Relaxed structures from a DFT study of the reaction O-H* + YCp3 → O-Y(C5H5)2* + CpH (first ligand exchange) on α-cristobalite SiO2(101) with 4.9 single silanols per nm²

They can include metastable forms and reference structures, such as a clean host or a free molecule. Learned potentials proposed many of the starting structures, and made any amorphous part.

A slab (C10H25O64Si32Y), relaxed in r2SCAN+rVV10 with the first 40 atoms held:
132
Lattice="12.8567 0 0 -2.0524 12.6918 0 0 0 27.5" pbc="T T F"
H 7.08 2.814 6
H 3.353 5.987 6
H -0.375 9.16 6
H 8.755 12.333 6
H 1.73 0.184 6.474
H 10.859 3.357 6.474
H 7.132 6.53 6.474
H 3.405 9.703 6.474
O 5.86 1.102 7.332
O 2.133 4.275 7.332
O 11.262 7.448 7.332
O 7.535 10.621 7.332
Si 6.589 2.542 7.355
Si 2.862 5.715 7.355
Si -0.866 8.888 7.355
Si 8.264 12.061 7.355
Si 2.254 0.294 7.843
O 9.266 0.518 7.774
Si 11.383 3.467 7.843
O 5.539 3.691 7.774
Si 7.656 6.64 7.843
O 1.812 6.864 7.774
Si 3.929 9.813 7.843
O 10.942 10.037 7.774
O 0 2.816 7.898
O 9.129 5.989 7.898
O 5.402 9.162 7.898
O 1.675 12.335 7.898
Si 5.232 0.017 8.345
O 2.383 1.84 8.29
Si 1.505 3.19 8.345
O 11.512 5.013 8.29
Si 10.634 6.363 8.345
O 7.785 8.186 8.29
Si 6.907 9.536 8.345
O 4.058 11.358 8.29
O 7.806 2.577 8.414
O 4.078 5.75 8.414
O 0.351 8.923 8.414
O 9.48 12.096 8.414
Si 9.104 1.717 8.857
O 10.406 2.674 8.865
Si 5.376 4.891 8.86
O 6.68 5.845 8.865
Si 1.652 8.071 8.859
O 2.959 9.018 8.861
Si 10.78 11.237 8.855
O -0.778 12.197 8.861
O 5.272 0.641 9.828
O 1.492 3.848 9.815
O 10.632 6.993 9.83
O 6.961 10.195 9.809
O 10.595 10.653 10.349
O 8.906 1.145 10.36
O 5.176 4.339 10.37
O 1.468 7.559 10.381
Si 4.545 0.424 11.248
O 5.468 8.51 11.164
Si 6.242 9.934 11.215
O 1.648 11.744 11.236
O -0.021 2.254 11.262
Si 0.799 3.651 11.254
O 9.152 5.366 11.28
Si 9.944 6.783 11.27
O 3.584 1.696 11.508
O 5.198 11.134 11.501
O -0.175 4.896 11.581
O 8.933 8.007 11.58
Si 9.339 1.355 11.909
Si 5.598 4.55 11.923
Si 1.89 7.833 11.926
Si 11.038 10.91 11.89
O 10.814 0.783 12.197
O 7.073 3.97 12.206
O 3.367 7.236 12.214
O -0.366 10.315 12.215
O -1.722 12.492 12.195
O 9.411 2.92 12.29
O 5.688 6.119 12.3
O 1.992 9.387 12.331
O 5.705 0.4 12.395
Si 12.366 1.173 12.388
O 1.977 3.665 12.361
Si 8.629 4.325 12.419
O 11.094 6.831 12.407
Si 4.935 7.539 12.357
O 7.363 9.98 12.377
Si 1.167 10.791 12.488
Si 3.27 2.753 12.691
Si -0.416 6 12.747
Si 8.7 9.132 12.726
Si 4.972 12.215 12.678
O 8.286 0.519 12.832
O 0.834 7.018 12.849
O 9.951 10.146 12.826
O 4.543 3.748 12.859
O 5.273 8.317 13.762
O -0.213 1.807 13.86
O 8.887 4.998 13.879
O 1.453 11.565 13.85
O 2.832 1.915 14.016
H 4.973 10.37 13.965
O 4.691 11.303 14.045
H 3.131 0.99 14.066
H 0.72 1.8 14.128
H 6.192 8.238 14.068
O 8.326 8.408 14.139
H 9.797 4.958 14.203
O -0.762 5.272 14.161
H 8.746 7.565 14.343
H -0.265 4.488 14.412
H 2.955 8.225 14.614
H 5.337 1.927 14.811
H 0.515 9.035 15.368
C 2.71 8.738 15.527
Y 2.799 11.396 15.583
C 5.355 1.33 15.71
H 7.495 0.736 15.85
C 1.427 9.148 15.936
C 6.498 0.719 16.269
H 3.256 1.451 16.45
H 4.689 8.867 16.548
C 4.262 1.081 16.577
C 3.63 9.081 16.551
C 1.547 9.754 17.21
C 6.119 0.088 17.472
C 2.907 9.693 17.596
C 4.736 0.313 17.664
H 0.738 10.162 17.799
H 4.72 12.231 18.134
H 3.317 10.057 18.525
H 2.095 12.665 18.504

A slab (C10H25O64Si32Y), relaxed in r2SCAN+rVV10 with the first 40 atoms held:
132
Lattice="12.8567 0 0 -2.0524 12.6918 0 0 0 27.5" pbc="T T F"
H 7.08 2.814 6
H 3.353 5.987 6
H -0.375 9.16 6
H 8.755 12.333 6
H 1.73 0.184 6.474
H 10.859 3.357 6.474
H 7.132 6.53 6.474
H 3.405 9.703 6.474
O 5.86 1.102 7.332
O 2.133 4.275 7.332
O 11.262 7.448 7.332
O 7.535 10.621 7.332
Si 6.589 2.542 7.355
Si 2.862 5.715 7.355
Si -0.866 8.888 7.355
Si 8.264 12.061 7.355
Si 2.254 0.295 7.843
O 9.267 0.518 7.773
Si 11.383 3.467 7.843
O 5.539 3.691 7.773
Si 7.656 6.64 7.843
O 1.812 6.864 7.773
Si 3.929 9.813 7.843
O 10.941 10.037 7.773
O 0 2.816 7.898
O 9.129 5.989 7.898
O 5.402 9.162 7.898
O 1.675 12.335 7.898
Si 5.232 0.017 8.345
O 2.383 1.84 8.29
Si 1.505 3.19 8.345
O 11.512 5.013 8.29
Si 10.634 6.363 8.345
O 7.785 8.186 8.29
Si 6.907 9.536 8.345
O 4.058 11.358 8.29
O 7.806 2.577 8.414
O 4.078 5.75 8.414
O 0.351 8.923 8.414
O 9.481 12.096 8.414
Si 10.775 11.239 8.846
Si 9.101 1.717 8.851
O 10.408 2.668 8.867
Si 5.38 4.895 8.851
O 6.682 5.849 8.863
Si 1.649 8.067 8.857
O 2.955 9.018 8.863
O -0.774 12.19 8.866
O 5.264 0.638 9.835
O 1.547 3.815 9.831
O 10.655 6.996 9.828
O 6.975 10.164 9.822
O 10.527 10.676 10.338
O 8.873 1.144 10.35
O 5.206 4.339 10.357
O 1.446 7.526 10.366
O 0.084 2.147 11.227
Si 4.638 0.374 11.297
Si 0.894 3.552 11.278
O 9.241 5.33 11.281
Si 10.016 6.752 11.286
O 5.489 8.537 11.259
Si 6.318 9.927 11.268
O 1.773 11.665 11.272
O -0.116 4.76 11.625
O 8.993 7.95 11.633
O 5.326 11.165 11.555
O 3.633 1.59 11.656
Si 11.074 10.837 11.848
Si 9.411 1.347 11.859
Si 5.694 4.555 11.886
Si 1.947 7.7 11.898
O 10.874 0.683 12.019
O -0.314 10.193 11.953
O 7.157 3.91 12.127
O 3.428 7.084 12.067
Si 12.413 1.083 12.322
O 9.55 2.903 12.252
O 5.806 6.113 12.291
O -1.653 12.398 12.281
O 5.805 0.346 12.415
O 2.045 3.521 12.41
Si 8.706 4.278 12.393
O 11.196 6.76 12.391
Si 4.96 7.487 12.38
O 2.048 9.252 12.353
O 7.472 9.928 12.396
Si 1.19 10.619 12.37
Si 3.405 2.732 12.784
O 4.643 3.772 12.832
Si -0.349 5.893 12.762
O 0.927 6.879 12.848
Si 8.793 9.075 12.786
O 10.064 10.071 12.846
Si 5.083 12.182 12.787
O 8.383 0.609 12.897
O -0.248 1.818 13.763
O 8.869 4.885 13.889
O 5.22 8.098 13.862
O 1.278 11.262 13.855
H 5.015 9.026 14.038
H 1.004 12.178 13.973
O 3.206 2.025 14.232
H 6.177 2.341 14.161
H 9.761 5.123 14.174
O -0.697 5.177 14.182
O 5.098 11.505 14.217
H -0.295 4.315 14.337
O 8.635 8.414 14.253
H 8.971 12.078 14.274
H 7.855 7.868 14.392
H -0.109 1.257 14.532
H 3.924 2.108 14.873
C 6.326 2.041 15.187
C 8.624 12.218 15.288
H 4.994 0.263 15.419
Y 8.164 0.219 15.528
H 11.022 1.705 15.704
H 7.921 10.178 15.795
C 5.684 0.971 15.856
H 7.867 3.494 15.873
C 10.679 0.736 16.039
C 7.245 2.637 16.089
C 8.05 11.21 16.088
C 6.218 0.898 17.165
C 10.121 0.459 17.304
C 7.167 1.936 17.31
C 7.691 11.79 17.329
H 5.926 0.191 17.929
H 9.997 1.169 18.107
H 7.727 2.158 18.206
H 7.25 11.27 18.169
